Relaxed surfaces of BaSrZr2O6 (Cmmm)

Miller indices refer to the conventional cell with roughly a = 8.4 Å, b = 8.5 Å, c = 4.2 Å. A slab's termination, or an adsorbate's site, needn't be the most stable one. Unless it was free, the lattice is the bulk crystal's, which may come from another functional.

A (001) slab (3 Ba, 18 O, 3 Sr and 6 Zr atoms), relaxed in r2SCAN with the first 10 atoms held:
30
Lattice="5.8735 0 0 -0.0369 5.8734 0 0 0 26.2884" pbc="T T F"
Ba 0 0 12.095
O 2.937 0 12.095
O -0.018 2.937 12.095
Sr 2.918 2.937 12.095
Zr 2.937 0 14.193
O 4.582 1.283 14.193
O 1.679 1.69 14.193
Zr -0.018 2.937 14.193
O 4.157 4.184 14.193
O 1.254 4.59 14.193
Ba 0 0 7.908
O 2.937 0 7.908
O -0.018 2.937 7.908
Sr 2.918 2.937 8.201
Zr 2.937 0 9.948
O 4.637 1.229 9.934
Zr -0.018 2.937 9.948
O 1.2 4.644 9.934
O 1.736 1.747 10.016
O 4.101 4.127 10.016
O 2.937 0 16.306
O -0.018 2.937 16.306
Ba 0 0 16.372
Sr 2.918 2.937 16.464
Zr 2.937 0 18.283
O 1.466 1.475 18.269
O 4.375 1.49 18.336
Zr -0.018 2.937 18.283
O 1.462 4.384 18.336
O 4.37 4.398 18.269

A (110) slab (3 Ba, 18 O, 3 Sr and 6 Zr atoms), relaxed in r2SCAN with the first 15 atoms held:
30
Lattice="4.1954 0 0 0 5.8735 0 0 0 33.0133" pbc="T T F"
O 2.098 1.291 13.367
O 2.098 4.194 13.773
O 0 0.018 15.02
Zr 2.098 0.018 15.02
Sr 0 2.955 15.02
O 2.098 1.716 16.267
O 2.098 4.619 16.674
Ba 0 0.037 17.957
O 0 2.974 17.957
Zr 2.098 2.974 17.957
O 2.098 1.328 19.24
O 2.098 4.231 19.647
O 0 0.055 20.894
Zr 2.098 0.055 20.894
Sr 0 2.992 20.894
O 2.098 3.922 8.243
O 0 0.179 8.992
Zr 2.098 5.606 9.149
Sr 0 2.766 9.167
O 2.098 1.683 10.378
O 2.098 4.677 10.89
Zr 2.098 2.893 12.06
O 0 2.959 12.05
Ba 0 5.873 12.11
O 2.098 1.927 21.951
O 2.098 4.907 22.71
Zr 2.098 2.938 23.634
O 0 3.189 23.64
Ba 0 0.153 24.043
O 2.098 1.455 24.869
